Relaxed surfaces of Al8Co2Fe3 (I-43m)

Miller indices refer to the conventional cell with roughly a = 8.7 Å. A slab's termination, or an adsorbate's site, needn't be the most stable one. Unless it was free, the lattice is the bulk crystal's, which may come from another functional.

A (110) slab (64 Al, 16 Co and 24 Fe atoms, net moment 1.2 μB), relaxed in r2SCAN with the first 34 atoms held:
104
Lattice="8.76 0 0 0 12.3884 0 0 0 26.5284" pbc="T T F"
Al 8.398 0 12.2
Al 4.018 6.194 12.2
Fe 4.38 2.252 12.311
Fe 0 3.942 12.311
Fe 0 8.447 12.311
Fe 4.38 10.136 12.311
Al 1.671 1.659 12.391
Al 6.051 4.535 12.391
Al 6.051 7.853 12.391
Al 1.671 10.729 12.391
Co 5.849 0 12.485
Co 1.469 6.194 12.485
Al 7.089 2.172 12.904
Al 2.709 4.023 12.904
Al 2.709 8.366 12.904
Al 7.089 10.217 12.904
Al 3.462 0 13.264
Al 7.842 6.194 13.264
Fe 1.195 0 14.563
Fe 7.565 0 14.563
Al 5.298 1.299 14.563
Co 2.911 2.078 14.563
Al 0.362 2.363 14.563
Al 4.742 3.831 14.563
Co 7.291 4.116 14.563
Al 0.918 4.895 14.563
Fe 3.185 6.194 14.563
Fe 5.574 6.194 14.563
Al 0.918 7.493 14.563
Co 7.291 8.272 14.563
Al 4.742 8.558 14.563
Al 0.362 10.025 14.563
Co 2.911 10.311 14.563
Al 5.298 11.09 14.563
Al 3.112 6.194 7.143
Al 1.019 1.412 8.068
Al 4.648 2.225 8.116
Al 0.297 3.988 8.072
Al 5.372 4.807 8.13
Al 5.372 7.581 8.13
Al 0.297 8.401 8.072
Al 4.648 10.164 8.116
Al 1.019 10.976 8.068
Fe 3.167 0 8.472
Co 2.962 4.108 8.524
Fe 7.534 6.194 8.494
Co 2.962 8.281 8.524
Fe 5.592 0 8.623
Co 7.307 2.212 8.554
Co 7.307 10.176 8.554
Fe 1.164 6.194 8.665
Al 7.932 0 9.366
Al 3.512 6.194 9.659
Al 2.733 2.127 9.994
Al 7.137 4.077 10.04
Al 7.137 8.312 10.04
Al 2.733 10.262 9.994
Co 1.425 0 10.418
Co 5.832 6.194 10.42
Al 6.038 1.664 10.514
Al 1.592 4.472 10.492
Al 1.592 7.916 10.492
Al 6.038 10.725 10.514
Fe 0.009 2.192 10.562
Fe 4.395 3.976 10.586
Fe 4.395 8.412 10.586
Fe 0.009 10.196 10.562
Al 4.027 0 10.799
Al 8.422 6.194 10.81
Al 3.403 0 15.939
Al 7.756 6.194 15.958
Al 7.007 2.299 16.334
Al 2.874 4.264 16.319
Al 2.874 8.124 16.319
Al 7.007 10.089 16.334
Co 5.902 0 16.578
Al 1.732 1.876 16.704
Al 5.654 4.782 16.715
Co 1.404 6.194 16.742
Al 5.654 7.607 16.715
Al 1.732 10.513 16.704
Fe 4.457 2.284 16.807
Fe 0.062 3.961 16.768
Fe 0.062 8.428 16.768
Fe 4.457 10.105 16.807
Al 8.442 0 16.897
Co 1.758 0 18.234
Al 4.167 0 18.39
Fe 8.745 2.243 18.447
Al 3.665 6.194 18.39
Fe 8.745 10.145 18.447
Co 6.076 6.194 18.546
Al 8.443 6.194 18.53
Fe 4.312 3.783 18.621
Fe 4.312 8.606 18.621
Al 1.659 4.342 18.704
Al 1.659 8.046 18.704
Al 6.304 1.442 18.776
Al 6.304 10.946 18.776
Al 7 3.99 18.895
Al 7 8.398 18.895
Al 2.62 1.994 19.186
Al 2.62 10.394 19.186
Al 8.561 0 19.56

A (110) slab (64 Al, 16 Co and 24 Fe atoms), relaxed in r2SCAN with the first 34 atoms held:
104
Lattice="8.76 0 0 0 12.3884 0 0 0 26.1682" pbc="T T F"
Al 4.018 0 12.2
Al 8.398 6.194 12.2
Fe 0 2.252 12.311
Fe 4.38 3.942 12.311
Fe 4.38 8.447 12.311
Fe 0 10.136 12.311
Al 6.051 1.659 12.391
Al 1.671 4.535 12.391
Al 1.671 7.853 12.391
Al 6.051 10.729 12.391
Co 1.469 0 12.485
Co 5.849 6.194 12.485
Al 2.709 2.172 12.904
Al 7.089 4.023 12.904
Al 7.089 8.366 12.904
Al 2.709 10.217 12.904
Al 7.842 0 13.264
Al 3.462 6.194 13.264
Fe 3.185 0 14.563
Fe 5.574 0 14.563
Al 0.918 1.299 14.563
Co 7.291 2.078 14.563
Al 4.742 2.363 14.563
Al 0.362 3.831 14.563
Co 2.911 4.116 14.563
Al 5.298 4.895 14.563
Fe 1.195 6.194 14.563
Fe 7.565 6.194 14.563
Al 5.298 7.493 14.563
Co 2.911 8.272 14.563
Al 0.362 8.558 14.563
Al 4.742 10.025 14.563
Co 7.291 10.311 14.563
Al 0.918 11.09 14.563
Al 2.971 0 7.154
Al 7.351 6.194 7.154
Al 5.309 1.371 8.081
Al 0.288 2.203 8.083
Al 4.668 3.991 8.083
Al 0.929 4.823 8.081
Al 0.929 7.566 8.081
Al 4.668 8.397 8.083
Al 0.288 10.186 8.083
Al 5.309 11.017 8.081
Fe 7.46 0 8.472
Co 2.971 2.112 8.505
Co 7.351 4.082 8.505
Fe 3.08 6.194 8.472
Co 7.351 8.307 8.505
Co 2.971 10.276 8.505
Fe 1.097 0 8.702
Fe 5.477 6.194 8.702
Al 3.478 0 9.648
Al 7.858 6.194 9.648
Al 7.1 2.133 9.977
Al 2.72 4.062 9.977
Al 2.72 8.327 9.977
Al 7.1 10.256 9.977
Co 5.814 0 10.4
Co 1.434 6.194 10.4
Al 1.578 1.729 10.487
Al 5.958 4.465 10.487
Al 5.958 7.923 10.487
Al 1.578 10.66 10.487
Fe 4.38 2.205 10.585
Fe 0 3.989 10.585
Fe 0 8.4 10.585
Fe 4.38 10.183 10.585
Al 8.396 0 10.792
Al 4.016 6.194 10.792
Al 7.804 0 15.92
Al 3.424 6.194 15.92
Al 2.728 2.168 16.337
Al 7.108 4.027 16.337
Al 7.108 8.362 16.337
Al 2.728 10.221 16.337
Co 1.462 0 16.638
Co 5.842 6.194 16.638
Al 5.825 1.52 16.668
Al 1.445 4.674 16.668
Al 1.445 7.714 16.668
Al 5.825 10.869 16.668
Fe 0.049 2.245 16.794
Fe 4.429 3.949 16.794
Fe 4.429 8.44 16.794
Fe 0.049 10.143 16.794
Al 3.686 0 17.843
Al 8.066 6.194 17.843
Co 6.007 0 18.53
Al 8.415 0 18.469
Fe 4.421 2.333 18.518
Fe 0.041 3.861 18.518
Co 1.627 6.194 18.53
Al 4.035 6.194 18.469
Fe 0.041 8.527 18.518
Fe 4.421 10.056 18.518
Al 1.676 1.628 18.769
Al 6.056 4.566 18.769
Al 6.056 7.822 18.769
Al 1.676 10.76 18.769
Al 7.037 2.172 18.971
Al 2.657 4.022 18.971
Al 2.657 8.366 18.971
Al 7.037 10.216 18.971

A (100) slab (64 Al, 16 Co and 24 Fe atoms), relaxed in r2SCAN:
104
Lattice="8.76 0 0 0 8.76 0 0 0 30.6222" pbc="T T F"
Al 4.786 1.673 7.132
Al 7.087 3.974 7.132
Al 1.673 4.786 7.132
Al 3.974 7.087 7.132
Al 0.919 0.919 7.512
Co 7.196 1.564 7.478
Fe 4.38 4.38 7.541
Co 1.564 7.196 7.478
Al 7.841 7.841 7.512
Al 2.694 2.694 8.277
Al 6.066 6.066 8.277
Fe 3.148 0.11 8.656
Fe 0.11 3.148 8.656
Fe 8.65 5.612 8.656
Fe 5.612 8.65 8.656
Al 6.077 2.683 9.235
Al 2.683 6.077 9.235
Al 7.881 0.879 9.568
Al 0.879 7.881 9.568
Fe 4.38 4.38 9.947
Co 1.447 1.447 10.186
Co 7.313 7.313 10.186
Al 3.939 1.756 10.427
Al 1.756 3.939 10.427
Al 7.004 4.821 10.427
Al 4.821 7.004 10.427
Al 6.037 0.394 11.375
Al 8.366 2.723 11.375
Al 0.394 6.037 11.375
Al 2.723 8.366 11.375
Co 5.842 2.918 11.693
Co 2.918 5.842 11.693
Fe 0 0 11.872
Al 3.476 3.476 12.285
Al 5.284 5.284 12.285
Al 1.673 1.673 12.716
Al 7.087 7.087 12.716
Fe 4.387 1.196 13.103
Fe 1.196 4.387 13.103
Fe 7.564 4.373 13.103
Fe 4.373 7.564 13.103
Al 7.101 1.659 13.432
Al 1.659 7.101 13.432
Al 5.313 3.447 14.118
Al 3.447 5.313 14.118
Fe 0 0 14.26
Co 2.889 2.889 14.627
Co 5.871 5.871 14.627
Al 2.727 0.332 14.745
Al 0.332 2.727 14.745
Al 8.428 6.033 14.745
Al 6.033 8.428 14.745
Al 4.712 1.652 15.877
Al 7.108 4.048 15.877
Al 1.652 4.712 15.877
Al 4.048 7.108 15.877
Co 7.269 1.491 15.995
Co 1.491 7.269 15.995
Fe 4.38 4.38 16.362
Al 0.932 0.932 16.505
Al 7.828 7.828 16.505
Al 2.721 2.721 17.19
Al 6.039 6.039 17.19
Fe 3.184 0.007 17.519
Fe 0.007 3.184 17.519
Fe 8.753 5.576 17.519
Fe 5.576 8.753 17.519
Al 6.053 2.707 17.906
Al 2.707 6.053 17.906
Al 7.856 0.904 18.337
Al 0.904 7.856 18.337
Fe 4.38 4.38 18.75
Co 1.462 1.462 18.929
Co 7.298 7.298 18.929
Al 3.986 1.657 19.247
Al 1.657 3.986 19.247
Al 7.103 4.774 19.247
Al 4.774 7.103 19.247
Al 6.136 0.441 20.195
Al 8.319 2.624 20.195
Al 0.441 6.136 20.195
Al 2.624 8.319 20.195
Co 5.827 2.933 20.436
Co 2.933 5.827 20.436
Fe 0 0 20.675
Al 3.501 3.501 21.054
Al 5.259 5.259 21.054
Al 1.697 1.697 21.388
Al 7.063 7.063 21.388
Fe 4.49 1.232 21.966
Fe 7.528 4.27 21.966
Fe 1.232 4.49 21.966
Fe 4.27 7.528 21.966
Al 7.074 1.686 22.345
Al 1.686 7.074 22.345
Fe 0 0 23.081
Co 2.816 2.816 23.145
Al 5.298 3.461 23.11
Al 3.461 5.298 23.11
Co 5.944 5.944 23.145
Al 2.707 0.406 23.49
Al 0.406 2.707 23.49
Al 8.354 6.053 23.49
Al 6.053 8.354 23.49

A (211) slab (96 Al, 24 Co and 36 Fe atoms), relaxed in r2SCAN with the first 68 atoms held:
156
Lattice="12.3884 0 0 0 15.1727 0 0 0 24.7755" pbc="T T F"
Al 1.299 3.059 10.328
Al 11.09 3.059 10.328
Al 1.299 10.645 10.328
Al 11.09 10.645 10.328
Al 6.194 0.39 10.646
Fe 6.194 3.218 10.553
Al 6.194 7.976 10.646
Fe 6.194 10.805 10.553
Al 2.172 5.447 10.832
Al 10.217 5.447 10.832
Al 2.172 13.034 10.832
Al 10.217 13.034 10.832
Fe 2.252 0.69 10.878
Fe 10.136 0.69 10.878
Fe 2.252 8.276 10.878
Fe 10.136 8.276 10.878
Al 0 6.778 11.494
Al 0 14.364 11.494
Al 6.194 5.588 11.654
Al 6.194 13.174 11.654
Fe 3.942 6.897 11.853
Fe 8.447 6.897 11.853
Fe 3.942 14.483 11.853
Fe 8.447 14.483 11.853
Co 0 1.681 11.977
Co 4.116 4.209 11.954
Co 8.272 4.209 11.954
Co 0 9.267 11.977
Co 4.116 11.796 11.954
Co 8.272 11.796 11.954
Al 4.535 1.72 12.196
Al 7.853 1.72 12.196
Fe 0 4.368 12.179
Al 4.535 9.307 12.196
Al 7.853 9.307 12.196
Fe 0 11.954 12.179
Al 2.172 2.738 12.747
Al 10.217 2.738 12.747
Al 2.172 10.324 12.747
Al 10.217 10.324 12.747
Co 6.194 0.016 13.154
Al 6.194 3.467 13.154
Co 6.194 7.602 13.154
Al 6.194 11.053 13.154
Al 1.659 0.209 13.265
Al 10.729 0.209 13.265
Al 1.659 7.796 13.265
Al 10.729 7.796 13.265
Al 2.363 5.267 13.45
Al 10.025 5.267 13.45
Al 2.363 12.853 13.45
Al 10.025 12.853 13.45
Al 4.895 5.588 13.904
Al 7.493 5.588 13.904
Al 4.895 13.174 13.904
Al 7.493 13.174 13.904
Fe 0 5.747 14.129
Fe 0 13.334 14.129
Al 0 2.919 14.222
Al 0 10.505 14.222
Al 4.023 0.39 14.408
Al 8.366 0.39 14.408
Al 4.023 7.976 14.408
Al 8.366 7.976 14.408
Fe 3.942 3.218 14.454
Fe 8.447 3.218 14.454
Fe 3.942 10.805 14.454
Fe 8.447 10.805 14.454
Al 0 5.253 7.158
Al 0 12.839 7.158
Al 3.954 2.899 7.313
Al 8.434 2.899 7.313
Al 3.954 10.485 7.313
Al 8.434 10.485 7.313
Fe 3.974 5.566 7.444
Fe 8.415 5.566 7.444
Fe 3.974 13.153 7.444
Fe 8.415 13.153 7.444
Al 0 2.821 7.824
Al 6.194 4.268 7.815
Al 0 10.407 7.824
Al 6.194 11.854 7.815
Fe 2.108 4.273 8.307
Fe 10.281 4.273 8.307
Fe 2.108 11.86 8.307
Fe 10.281 11.86 8.307
Al 1.807 6.777 8.377
Al 10.581 6.777 8.377
Al 1.807 14.363 8.377
Al 10.581 14.363 8.377
Fe 6.194 1.868 8.53
Co 6.194 6.67 8.464
Fe 6.194 9.454 8.53
Co 6.194 14.256 8.464
Al 4.161 0.368 8.573
Al 8.227 0.368 8.573
Co 2.146 1.688 8.597
Co 10.243 1.688 8.597
Al 4.161 7.954 8.573
Al 8.227 7.954 8.573
Co 2.146 9.274 8.597
Co 10.243 9.274 8.597
Al 0 0.816 9.454
Al 0 8.402 9.454
Co 0 5.126 9.687
Al 4.533 5.375 9.747
Al 7.856 5.375 9.747
Co 0 12.713 9.687
Al 4.533 12.961 9.747
Al 7.856 12.961 9.747
Al 3.861 2.75 9.909
Al 8.528 2.75 9.909
Al 3.861 10.336 9.909
Al 8.528 10.336 9.909
Al 6.194 1.776 15.062
Al 6.194 9.362 15.062
Al 0 0.435 15.302
Al 0 8.021 15.302
Fe 2.21 1.815 15.405
Fe 10.179 1.815 15.405
Fe 2.21 9.402 15.405
Fe 10.179 9.402 15.405
Co 6.194 4.181 15.503
Co 2.095 6.686 15.535
Co 10.294 6.686 15.535
Co 6.194 11.767 15.503
Co 2.095 14.272 15.535
Co 10.294 14.272 15.535
Fe 6.194 6.949 15.828
Fe 6.194 14.535 15.828
Al 1.852 4.204 15.977
Al 10.537 4.204 15.977
Al 1.852 11.791 15.977
Al 10.537 11.791 15.977
Al 4.224 5.416 16.438
Al 8.165 5.416 16.438
Al 4.224 13.003 16.438
Al 8.165 13.003 16.438
Co 0 2.6 16.5
Co 0 10.187 16.5
Al 4.383 2.863 16.853
Al 8.006 2.863 16.853
Al 0 5.877 16.864
Al 4.383 10.449 16.853
Al 8.006 10.449 16.853
Al 0 13.463 16.864
Al 3.848 0.314 17.072
Al 8.54 0.314 17.072
Al 3.848 7.901 17.072
Al 8.54 7.901 17.072
Fe 6.194 1.193 17.46
Fe 6.194 8.779 17.46
Al 1.301 0.707 17.558
Al 11.088 0.707 17.558
Al 1.301 8.294 17.558
Al 11.088 8.294 17.558

A (111) slab (96 Al, 24 Co and 36 Fe atoms, net moment 1.7 μB), relaxed in r2SCAN with the first 62 atoms held:
156
Lattice="12.3884 0 0 6.1942 10.7287 0 0 0 29.194" pbc="T T F"
Co 4.116 2.377 11.969
Co 8.272 2.377 11.969
Co 6.194 5.975 11.969
Al 10.729 6.195 12.009
Al 14.048 6.195 12.009
Al 12.388 9.068 12.009
Fe 12.388 2.601 12.128
Fe 8.447 9.428 12.128
Fe 16.33 9.428 12.128
Co 0 0 12.833
Al 4.535 0.111 13.026
Al 7.853 0.111 13.026
Al 2.363 3.872 13.026
Al 10.025 3.872 13.026
Al 4.023 6.746 13.026
Al 8.366 6.746 13.026
Al 2.172 1.254 13.207
Al 10.217 1.254 13.207
Al 6.194 8.221 13.207
Al 6.194 2.076 13.347
Al 4.895 4.326 13.347
Al 7.493 4.326 13.347
Fe 12.388 4.552 13.507
Fe 10.136 8.453 13.507
Fe 14.641 8.453 13.507
Al 12.388 7.152 13.755
Al 12.388 1.916 14.538
Co 10.311 5.953 14.498
Co 14.466 5.953 14.498
Co 12.388 9.552 14.498
Al 7.853 9.771 14.538
Al 16.924 9.771 14.538
Fe 3.942 2.276 14.656
Fe 8.447 2.276 14.656
Fe 6.194 6.177 14.656
Co 6.194 3.576 15.362
Al 10.729 3.687 15.555
Al 14.048 3.687 15.555
Al 8.558 7.448 15.555
Al 16.219 7.448 15.555
Al 10.217 10.322 15.555
Al 14.56 10.322 15.555
Al 6.194 1.069 15.736
Al 4.023 4.83 15.736
Al 8.366 4.83 15.736
Al 12.388 5.653 15.876
Al 11.09 7.902 15.876
Al 13.687 7.902 15.876
Fe 2.252 1.3 16.036
Fe 10.136 1.3 16.036
Fe 6.194 8.128 16.036
Al 0 0 16.284
Co 12.388 2.399 17.027
Co 8.272 9.529 17.027
Co 16.505 9.529 17.027
Al 4.535 2.618 17.066
Al 7.853 2.618 17.066
Al 6.194 5.492 17.066
Fe 10.136 5.852 17.185
Fe 14.641 5.852 17.185
Fe 12.388 9.753 17.185
Co 12.388 7.152 17.891
Fe 3.949 2.28 7.292
Fe 8.44 2.28 7.292
Fe 6.194 6.169 7.292
Co 6.194 3.576 7.879
Al 10.8 3.582 7.872
Al 13.977 3.582 7.872
Al 12.388 5.664 7.928
Al 8.502 7.562 7.872
Al 16.275 7.562 7.872
Al 11.099 7.897 7.928
Al 13.677 7.897 7.928
Al 10.09 10.313 7.872
Al 14.686 10.313 7.872
Al 6.194 1.079 8.037
Al 4.031 4.825 8.037
Al 8.357 4.825 8.037
Al 0 0 8.48
Fe 2.243 1.295 8.661
Fe 10.145 1.295 8.661
Fe 6.194 8.139 8.661
Co 12.388 2.329 9.466
Fe 10.179 5.877 9.475
Fe 14.598 5.877 9.475
Co 8.211 9.564 9.466
Co 16.566 9.564 9.466
Fe 12.388 9.704 9.475
Al 4.574 2.641 9.593
Al 7.814 2.641 9.593
Al 6.194 5.447 9.593
Co 12.388 7.152 10.17
Al 3.85 0.266 10.473
Al 8.538 0.266 10.473
Al 2.156 3.202 10.473
Al 10.233 3.202 10.473
Al 12.388 4.697 10.464
Al 4.499 7.261 10.473
Al 7.889 7.261 10.473
Al 10.262 8.38 10.464
Al 14.515 8.38 10.464
Al 1.298 0.749 10.846
Al 11.09 0.749 10.846
Al 6.194 9.23 10.846
Fe 6.194 0.924 10.999
Fe 3.898 4.902 10.999
Fe 8.491 4.902 10.999
Al 6.194 3.576 11.294
Al 3.854 0.296 18.115
Al 8.535 0.296 18.115
Al 2.183 3.19 18.115
Al 10.205 3.19 18.115
Al 4.524 7.243 18.115
Al 7.865 7.243 18.115
Al 12.388 4.662 18.235
Al 10.232 8.398 18.235
Al 14.545 8.398 18.235
Al 1.302 0.752 18.384
Al 11.087 0.752 18.384
Al 6.194 9.225 18.384
Fe 6.194 1.015 18.546
Fe 3.976 4.857 18.546
Fe 8.413 4.857 18.546
Al 6.194 3.576 19.024
Co 4.079 2.355 19.641
Co 8.309 2.355 19.641
Fe 12.388 2.614 19.6
Co 6.194 6.018 19.641
Al 10.784 6.226 19.602
Al 13.993 6.226 19.602
Al 12.388 9.005 19.602
Fe 8.458 9.422 19.6
Fe 16.319 9.422 19.6
Co 0 0 20.425
Al 4.416 0.086 20.728
Al 7.973 0.086 20.728
Al 2.282 3.781 20.728
Al 10.107 3.781 20.728
Al 4.06 6.862 20.728
Al 8.328 6.862 20.728
Al 2.08 1.201 20.804
Al 10.308 1.201 20.804
Al 6.194 8.326 20.804
Fe 12.388 4.715 21.023
Fe 10.277 8.371 21.023
Fe 14.499 8.371 21.023
Al 6.194 1.963 21.145
Al 4.797 4.383 21.145
Al 7.591 4.383 21.145
Co 10.234 5.909 21.811
Co 14.542 5.909 21.811
Co 12.388 9.64 21.811
Al 12.388 7.152 21.942
Al 12.388 2.431 22.042
Al 8.3 9.513 22.042
Al 16.477 9.513 22.042
